Relaxed crystal structures

MnGeS3 (P63/mmc), relaxed in r2SCAN+rVV10:
{"group": "P6_3/mmc", "cell": {"a": 3.384, "c": 40.131}, "sites": [["Mn", "2a", 0, 0, 0], ["Mn", "2c", "1/3", "2/3", 0.25], ["Ge", "4e", 0, 0, 0.1096], ["S", "4e", 0, 0, 0.2165], ["S", "4f", "1/3", "2/3", 0.5327], ["S", "4f", "1/3", "2/3", 0.6436]]}

MnGeS3 (C2/c), relaxed in r2SCAN+rVV10:
{"group": "C2/c", "cell": {"a": 11.967, "b": 11.084, "c": 6.274, "beta": 102.55}, "sites": [["Mn", "4e", 0, 0.8935, 0.25], ["Mn", "4e", 0, 0.2635, 0.25], ["Ge", "8f", 0.3016, 0.0883, 0.2121], ["S", "8f", 0.1115, 0.0831, 0.1389], ["S", "8f", 0.3708, 0.251, 0.3874], ["S", "8f", 0.3694, 0.0789, 0.9024]]}

MnGeS3 (I-42d), relaxed in r2SCAN+rVV10:
{"group": "I-42d", "cell": {"a": 5.525, "c": 29.234}, "sites": [["Mn", "4a", 0, 0, 0], ["Mn", "4b", 0, 0, 0.5], ["Ge", "8c", 0, 0, 0.163], ["S", "8d", 0.7529, 0.25, 0.125], ["S", "16e", 0.2437, 0.2617, 0.0466]]}

MnGeS3 (C2), relaxed in r2SCAN+rVV10:
{"group": "C2", "cell": {"a": 11.434, "b": 8.847, "c": 8.931, "beta": 100.04}, "sites": [["Mn", "2a", 0, 0, 0], ["Mn", "2a", 0, 0.3618, 0], ["Mn", "4c", 0.1939, 0.753, 0.9422], ["Ge", "4c", 0.1189, 0.0042, 0.5908], ["Ge", "4c", 0.2411, 0.9924, 0.26], ["S", "2b", 0, 0.1951, 0.5], ["S", "2b", 0, 0.8136, 0.5], ["S", "4c", 0.0883, 0.5275, 0.8259], ["S", "4c", 0.1247, 0.805, 0.1724], ["S", "4c", 0.1329, 0.2052, 0.1726], ["S", "4c", 0.1638, 0.0109, 0.8405], ["S", "4c", 0.2062, 0.5064, 0.4896]]}

MnGeS3 (P21), relaxed in r2SCAN+rVV10:
{"group": "P2_1", "cell": {"a": 9.677, "b": 6.096, "c": 7.742, "beta": 99.91}, "sites": [["Mn", "2a", 0.1196, 0.3706, 0.0192], ["Mn", "2a", 0.1155, 0.367, 0.5306], ["Ge", "2a", 0.2244, 0.8709, 0.293], ["Ge", "2a", 0.4575, 0.361, 0.8716], ["S", "2a", 0.1209, 0.762, 0.029], ["S", "2a", 0.1274, 0.7586, 0.5181], ["S", "2a", 0.2239, 0.2355, 0.2988], ["S", "2a", 0.2412, 0.2284, 0.8009], ["S", "2a", 0.4433, 0.7432, 0.3516], ["S", "2a", 0.4497, 0.7298, 0.866]]}

MnGeS3 (C2221), relaxed in r2SCAN+rVV10:
{"group": "C222_1", "cell": {"a": 5.659, "b": 14.613, "c": 5.445}, "sites": [["Mn", "4b", 0, 0.7531, 0.25], ["Ge", "4b", 0, 0.0771, 0.25], ["S", "4a", 0.2409, 0, 0], ["S", "8c", 0.2447, 0.1575, 0.4849]]}

MnGeS3 (P-1), relaxed in r2SCAN+rVV10:
{"group": "P-1", "cell": {"a": 37.539, "b": 7.403, "c": 6.037, "alpha": 89.98, "beta": 89.91, "gamma": 90.24}, "sites": [["Mn", "1a", 0, 0, 0], ["Mn", "1c", 0, 0.5, 0], ["Mn", "2i", 0.0911, 0.2511, 0.9917], ["Mn", "2i", 0.0765, 0.752, 0.4892], ["Mn", "2i", 0.1669, 0.0088, 0.5012], ["Mn", "2i", 0.166, 0.4979, 0.5036], ["Mn", "2i", 0.2452, 0.7412, 0.9659], ["Mn", "2i", 0.2784, 0.0246, 0.388], ["Mn", "2i", 0.2792, 0.5004, 0.3817], ["Ge", "2i", 0.0299, 0.2507, 0.4141], ["Ge", "2i", 0.1375, 0.7527, 0.913], ["Ge", "2i", 0.198, 0.2509, 0.0685], ["Ge", "2i", 0.3061, 0.2527, 0.8839], ["Ge", "2i", 0.3652, 0.7816, 0.3581], ["Ge", "2i", 0.3889, 0.0259, 0.8562], ["Ge", "2i", 0.4461, 0.5318, 0.3434], ["Ge", "2i", 0.4699, 0.2849, 0.84], ["S", "2i", 0.0309, 0.2506, 0.7777], ["S", "2i", 0.024, 0.7506, 0.7437], ["S", "2i", 0.0565, 0.0173, 0.2485], ["S", "2i", 0.0565, 0.4851, 0.2485], ["S", "2i", 0.1109, 0.986, 0.7481], ["S", "2i", 0.1105, 0.5187, 0.7493], ["S", "2i", 0.1446, 0.2532, 0.2386], ["S", "2i", 0.1361, 0.7531, 0.2756], ["S", "2i", 0.2202, -0.0027, 0.2287], ["S", "2i", 0.2204, 0.5072, 0.228], ["S", "2i", 0.1986, 0.2554, 0.7104], ["S", "2i", 0.1911, 0.7534, 0.7396], ["S", "2i", 0.279, 0.0027, 0.7735], ["S", "2i", 0.2831, 0.5131, 0.7674], ["S", "2i", 0.3132, 0.2609, 0.2483], ["S", "2i", 0.3081, 0.7645, 0.2439], ["S", "2i", 0.3611, 0.2714, 0.7366], ["S", "2i", 0.367, 0.767, 0.7287], ["S", "2i", 0.3919, 0.0262, 0.2293], ["S", "2i", 0.3897, 0.5306, 0.2275], ["S", "2i", 0.4442, 0.0324, 0.7199], ["S", "2i", 0.446, 0.5358, 0.7171], ["S", "2i", 0.467, 0.2748, 0.2132], ["S", "2i", 0.4737, 0.7855, 0.2401]]}

MnGeS3 (P-1), relaxed in r2SCAN+rVV10:
{"group": "P-1", "cell": {"a": 6.529, "b": 6.637, "c": 6.821, "alpha": 118.53, "beta": 90.33, "gamma": 119.23}, "sites": [["Mn", "2i", 0.2373, 0.1762, 0.2467], ["Ge", "2i", 0.1459, 0.5662, 0.8402], ["S", "2i", 0.1625, 0.8789, 0.7943], ["S", "2i", 0.2422, 0.7833, 0.2394], ["S", "2i", 0.3762, 0.42, 0.6953]]}

MnGeS3 (C222), relaxed in r2SCAN+rVV10:
{"group": "C222", "cell": {"a": 5.316, "b": 14.882, "c": 5.557}, "sites": [["Mn", "2a", 0, 0, 0], ["Mn", "2c", 0.5, 0, 0.5], ["Ge", "4g", 0, 0.6719, 0], ["S", "4k", 0.25, 0.25, 0.7543], ["S", "8l", 0.2528, 0.0948, 0.2507]]}

MnGeS3 (P-4), relaxed in r2SCAN+rVV10:
{"group": "P-4", "cell": {"a": 5.554, "c": 58.472}, "sites": [["Mn", "2g", 0, 0.5, 0.1986], ["Mn", "2g", 0, 0.5, 0.8028], ["Mn", "2g", 0, 0.5, 0.2843], ["Mn", "2g", 0, 0.5, 0.7159], ["Mn", "2g", 0, 0.5, 0.3705], ["Mn", "2g", 0, 0.5, 0.6295], ["Mn", "2g", 0, 0.5, 0.4568], ["Mn", "2g", 0, 0.5, 0.5432], ["Ge", "1a", 0, 0, 0], ["Ge", "2g", 0, 0.5, 0.0388], ["Ge", "2f", 0.5, 0.5, 0.0776], ["Ge", "2g", 0, 0.5, 0.8835], ["Ge", "2e", 0, 0, 0.1548], ["Ge", "2f", 0.5, 0.5, 0.241], ["Ge", "2e", 0, 0, 0.3273], ["Ge", "2f", 0.5, 0.5, 0.4137], ["Ge", "1b", 0, 0, 0.5], ["S", "4h", 0.2372, 0.25, 0.0194], ["S", "4h", 0.7502, 0.263, 0.0582], ["S", "4h", 0.2632, 0.2492, 0.097], ["S", "4h", 0.7548, 0.241, 0.1352], ["S", "4h", 0.2352, 0.2459, 0.1748], ["S", "4h", 0.7379, 0.2569, 0.221], ["S", "4h", 0.2588, 0.2602, 0.2611], ["S", "4h", 0.7592, 0.2402, 0.3073], ["S", "4h", 0.2404, 0.2406, 0.3474], ["S", "4h", 0.7404, 0.2595, 0.3936], ["S", "4h", 0.2595, 0.2596, 0.4337], ["S", "4h", 0.7595, 0.2405, 0.4799]]}

MgGeS3 (C2221), no spin, relaxed in r2SCAN+rVV10:
{"group": "C222_1", "cell": {"a": 5.922, "b": 13.93, "c": 5.714}, "sites": [["Mg", "4b", 0, 0.7568, 0.25], ["Ge", "4b", 0, 0.0765, 0.25], ["S", "4a", 0.2284, 0, 0], ["S", "8c", 0.2398, 0.1562, 0.4736]]}

MgGeS3 (P-1), no spin, relaxed in r2SCAN+rVV10:
{"group": "P-1", "cell": {"a": 6.598, "b": 6.667, "c": 6.87, "alpha": 118.66, "beta": 89.71, "gamma": 119.18}, "sites": [["Mg", "2i", 0.2429, 0.1788, 0.2514], ["Ge", "2i", 0.144, 0.5678, 0.8412], ["S", "2i", 0.1646, 0.8818, 0.7994], ["S", "2i", 0.2407, 0.7745, 0.2359], ["S", "2i", 0.368, 0.4166, 0.6941]]}

MnGeS3 (C2221), relaxed in r2SCAN:
{"group": "C222_1", "cell": {"a": 5.794, "b": 14.532, "c": 5.519}, "sites": [["Mn", "4b", 0, 0.753, 0.25], ["Ge", "4b", 0, 0.0776, 0.25], ["S", "4a", 0.2329, 0, 0], ["S", "8c", 0.2396, 0.1591, 0.4796]]}

MnGeS3 (P21/m), relaxed in r2SCAN+rVV10:
{"group": "P2_1/m", "cell": {"a": 5.592, "b": 3.396, "c": 30.954, "beta": 91.73}, "sites": [["Mn", "2e", 0.0087, 0.25, 0.0468], ["Mn", "2e", 0.3463, 0.25, 0.38], ["Mn", "2e", 0.9727, 0.25, 0.8594], ["Ge", "2e", 0.0486, 0.25, 0.2327], ["Ge", "2e", 0.6388, 0.25, 0.5274], ["Ge", "2e", 0.6713, 0.25, 0.7149], ["S", "2e", 0.1019, 0.25, 0.4514], ["S", "2e", 0.204, 0.25, 0.7949], ["S", "2e", 0.2311, 0.25, 0.9842], ["S", "2e", 0.2763, 0.25, 0.1712], ["S", "2e", 0.4084, 0.25, 0.5892], ["S", "2e", 0.5939, 0.25, 0.3025], ["S", "2e", 0.7529, 0.25, 0.9219], ["S", "2e", 0.7891, 0.25, 0.1098], ["S", "2e", 0.892, 0.25, 0.653]]}
